Relaxed structures: R-3m Cs2O(0001) on Pbca ZnAs(001)

8 cells of Cs2O(0001) on 3 of ZnAs(001), with [10-10] along [010]; the film is strained by +2.2% and +0.3% in the plane and −1.6% along its normal. The learned potential PET-MAD placed the film on the substrate, for up to three pairs of terminations. DFT then relaxed up to 6 Å on each side of the interface, with the rest of the substrate held and the rest of the film rigid, and the same atoms of each slab alone.

The interface (72 As, 48 Cs, 24 O and 72 Zn atoms), relaxed in r2SCAN+rVV10:
216
Lattice="0 7.2148 0 -16.9828 0 0 0 0 53.76" pbc="T T F"
As -12.095 0.39 7.362
As -6.434 0.39 7.362
As -0.773 0.39 7.362
As -13.383 4 7.36
As -7.722 4 7.36
As -2.061 4 7.36
Zn -11.392 2.583 7.914
Zn -5.731 2.583 7.914
Zn -0.07 2.583 7.914
Zn -14.089 6.191 7.91
Zn -8.428 6.191 7.91
Zn -2.767 6.191 7.91
As -14.902 3.061 9.02
As -9.241 3.061 9.02
As -3.58 3.061 9.02
As -16.239 6.665 9.021
As -10.578 6.665 9.021
As -4.917 6.665 9.021
Zn -13.678 1.008 9.325
Zn -8.017 1.008 9.325
Zn -2.356 1.008 9.325
Zn -11.811 4.617 9.323
Zn -6.15 4.617 9.323
Zn -0.489 4.617 9.323
Zn -16.707 0.868 10.999
Zn -11.046 0.868 10.999
Zn -5.385 0.868 10.999
Zn -14.428 4.474 11.001
Zn -8.767 4.474 11.001
Zn -3.106 4.474 11.001
As -12.119 3.087 11.264
As -6.458 3.087 11.264
As -0.797 3.087 11.264
As -13.355 6.692 11.265
As -7.694 6.692 11.265
As -2.034 6.692 11.265
As -14.93 0.534 12.778
As -9.269 0.534 12.778
As -3.608 0.534 12.778
As -16.206 4.141 12.778
As -10.545 4.141 12.778
As -4.884 4.141 12.778
Zn -13.932 2.771 13.018
Zn -8.271 2.771 13.018
Zn -2.61 2.771 13.018
Zn -11.542 6.379 13.018
Zn -5.881 6.379 13.018
Zn -0.22 6.379 13.018
Zn -16.763 2.771 14.774
Zn -11.102 2.771 14.774
Zn -5.441 2.771 14.774
Zn -14.373 6.379 14.774
Zn -8.712 6.379 14.774
Zn -3.051 6.379 14.774
As -12.099 0.534 15.014
As -6.438 0.534 15.014
As -0.777 0.534 15.014
As -13.375 4.141 15.014
As -7.714 4.141 15.014
As -2.053 4.141 15.014
As -14.93 3.074 16.543
As -9.269 3.074 16.543
As -3.608 3.074 16.543
As -16.206 6.681 16.543
As -10.545 6.681 16.543
As -4.884 6.681 16.543
Zn -13.932 0.836 16.784
Zn -8.271 0.836 16.784
Zn -2.61 0.836 16.784
Zn -11.542 4.444 16.784
Zn -5.881 4.444 16.784
Zn -0.22 4.444 16.784
Zn -16.763 0.836 18.539
Zn -11.102 0.836 18.539
Zn -5.441 0.836 18.539
Zn -14.373 4.444 18.539
Zn -8.712 4.444 18.539
Zn -3.051 4.444 18.539
As -12.099 3.074 18.779
As -6.438 3.074 18.779
As -0.777 3.074 18.779
As -13.375 6.681 18.779
As -7.714 6.681 18.779
As -2.053 6.681 18.779
As -14.93 0.534 20.309
As -9.269 0.534 20.309
As -3.608 0.534 20.309
As -16.206 4.141 20.309
As -10.545 4.141 20.309
As -4.884 4.141 20.309
Zn -13.932 2.771 20.549
Zn -8.271 2.771 20.549
Zn -2.61 2.771 20.549
Zn -11.542 6.379 20.549
Zn -5.881 6.379 20.549
Zn -0.22 6.379 20.549
Zn -16.763 2.771 22.305
Zn -11.102 2.771 22.305
Zn -5.441 2.771 22.305
Zn -14.373 6.379 22.305
Zn -8.712 6.379 22.305
Zn -3.051 6.379 22.305
As -12.099 0.534 22.545
As -6.438 0.534 22.545
As -0.777 0.534 22.545
As -13.375 4.141 22.545
As -7.714 4.141 22.545
As -2.053 4.141 22.545
As -14.944 3.052 24.059
As -9.288 3.062 24.064
As -3.625 3.059 24.064
As -16.191 6.661 24.06
As -10.527 6.666 24.063
As -4.864 6.671 24.065
Zn -13.868 0.834 24.322
Zn -8.198 0.846 24.32
Zn -2.535 0.842 24.324
Zn -11.616 4.449 24.324
Zn -0.284 4.442 24.322
Zn -5.955 4.454 24.319
Zn -10.757 1.08 25.939
Zn -5.129 1.074 25.949
Zn -3.396 4.691 25.938
Zn -16.47 1.031 25.965
Zn -14.668 4.638 25.963
Zn -9.017 4.676 25.95
As -12.071 3.072 26.315
As -6.424 3.083 26.311
As -0.751 3.059 26.304
As -13.401 6.665 26.303
As -7.727 6.688 26.31
As -2.079 6.68 26.317
Zn -14.244 2.591 27.347
Zn -2.933 2.659 27.337
Zn -11.219 6.26 27.334
Zn -8.589 2.651 27.375
Zn -16.89 6.199 27.352
Zn -5.561 6.265 27.375
As -14.915 0.401 27.963
As -9.246 0.449 27.952
As -3.593 0.469 27.954
As -16.217 4.008 27.963
As -10.557 4.072 27.955
As -4.905 4.063 27.952
Cs -5.949 2.055 31.025
Cs -8.092 5.669 31.02
Cs -1.647 2.193 31.077
Cs -12.392 5.81 31.089
Cs -10.256 2.099 31.166
Cs -14.464 2.22 31.221
Cs -3.785 5.697 31.153
Cs -16.548 5.822 31.225
O -3.821 0.946 32.64
O -10.218 4.563 32.642
O -8.07 0.887 32.658
O -5.972 4.493 32.653
O -16.587 1.03 32.754
O -12.349 0.954 32.78
O -14.434 4.634 32.763
O -1.696 4.556 32.768
Cs -8.07 3.329 34.058
Cs -3.853 3.319 34.094
Cs -12.301 3.415 34.139
Cs -10.181 6.93 34.101
Cs -5.966 6.931 34.057
Cs -1.735 7.016 34.131
Cs -16.58 3.408 34.188
Cs -14.443 7.021 34.191
Cs -16.572 0.939 37.445
Cs -12.326 0.939 37.445
Cs -8.08 0.939 37.445
Cs -3.834 0.939 37.445
Cs -14.449 4.546 37.445
Cs -10.203 4.546 37.445
Cs -5.957 4.546 37.445
Cs -1.712 4.546 37.445
O -16.572 3.344 38.938
O -12.326 3.344 38.938
O -8.08 3.344 38.938
O -3.834 3.344 38.938
O -14.449 6.952 38.938
O -10.203 6.952 38.938
O -5.957 6.952 38.938
O -1.712 6.952 38.938
Cs -14.449 2.142 40.432
Cs -10.203 2.142 40.432
Cs -5.957 2.142 40.432
Cs -1.712 2.142 40.432
Cs -16.572 5.75 40.432
Cs -12.326 5.75 40.432
Cs -8.08 5.75 40.432
Cs -3.834 5.75 40.432
Cs -16.565 3.315 43.666
Cs -12.32 3.315 43.666
Cs -8.074 3.315 43.666
Cs -3.828 3.315 43.666
Cs -14.443 6.922 43.666
Cs -10.197 6.922 43.666
Cs -5.951 6.922 43.666
Cs -1.705 6.922 43.666
O -14.452 2.11 45.114
O -10.206 2.11 45.114
O -5.96 2.11 45.114
O -1.715 2.11 45.114
O -16.575 5.717 45.114
O -12.329 5.717 45.114
O -8.083 5.717 45.114
O -3.837 5.717 45.114
Cs -16.567 0.913 46.648
Cs -12.321 0.913 46.648
Cs -8.076 0.913 46.648
Cs -3.83 0.913 46.648
Cs -14.444 4.52 46.648
Cs -10.199 4.52 46.648
Cs -5.953 4.52 46.648
Cs -1.707 4.52 46.648

The strained slab of R-3m Cs2O(0001) alone (48 Cs and 24 O atoms), relaxed in r2SCAN+rVV10:
72
Lattice="0 7.2148 0 -16.9828 0 0 0 0 28.8" pbc="T T F"
Cs -14.441 2.171 6.666
Cs -10.195 2.174 6.664
Cs -5.948 2.172 6.661
Cs -1.702 2.172 6.666
Cs -16.564 5.776 6.669
Cs -12.316 5.777 6.667
Cs -8.072 5.776 6.664
Cs -3.825 5.776 6.666
O -8.073 0.968 8.149
O -16.564 0.968 8.157
O -12.316 0.968 8.154
O -3.827 0.968 8.152
O -14.439 4.575 8.159
O -10.194 4.575 8.161
O -5.949 4.575 8.155
O -1.703 4.574 8.162
Cs -16.561 3.375 9.641
Cs -12.314 3.374 9.64
Cs -8.069 3.373 9.636
Cs -3.827 3.373 9.638
Cs -14.437 6.983 9.637
Cs -10.191 6.985 9.636
Cs -5.948 6.983 9.634
Cs -1.702 6.985 9.638
Cs -16.562 0.946 12.915
Cs -12.317 0.946 12.915
Cs -8.071 0.946 12.915
Cs -3.825 0.946 12.915
Cs -14.44 4.554 12.915
Cs -10.194 4.554 12.915
Cs -5.948 4.554 12.915
Cs -1.703 4.554 12.915
O -16.562 3.352 14.408
O -12.317 3.352 14.408
O -8.071 3.352 14.408
O -3.825 3.352 14.408
O -14.44 6.959 14.408
O -10.194 6.959 14.408
O -5.948 6.959 14.408
O -1.703 6.959 14.408
Cs -14.44 2.15 15.902
Cs -10.194 2.15 15.902
Cs -5.948 2.15 15.902
Cs -1.703 2.15 15.902
Cs -16.562 5.757 15.902
Cs -12.317 5.757 15.902
Cs -8.071 5.757 15.902
Cs -3.825 5.757 15.902
Cs -16.556 3.323 19.136
Cs -12.311 3.323 19.136
Cs -8.065 3.323 19.136
Cs -3.819 3.323 19.136
Cs -14.434 6.93 19.136
Cs -10.188 6.93 19.136
Cs -5.942 6.93 19.136
Cs -1.696 6.93 19.136
O -14.443 2.118 20.583
O -10.197 2.118 20.583
O -5.951 2.118 20.583
O -1.706 2.118 20.583
O -16.566 5.725 20.583
O -12.32 5.725 20.583
O -8.074 5.725 20.583
O -3.829 5.725 20.583
Cs -16.558 0.92 22.117
Cs -12.312 0.92 22.117
Cs -8.067 0.92 22.117
Cs -3.821 0.92 22.117
Cs -14.435 4.528 22.117
Cs -10.19 4.528 22.117
Cs -5.944 4.528 22.117
Cs -1.698 4.528 22.117
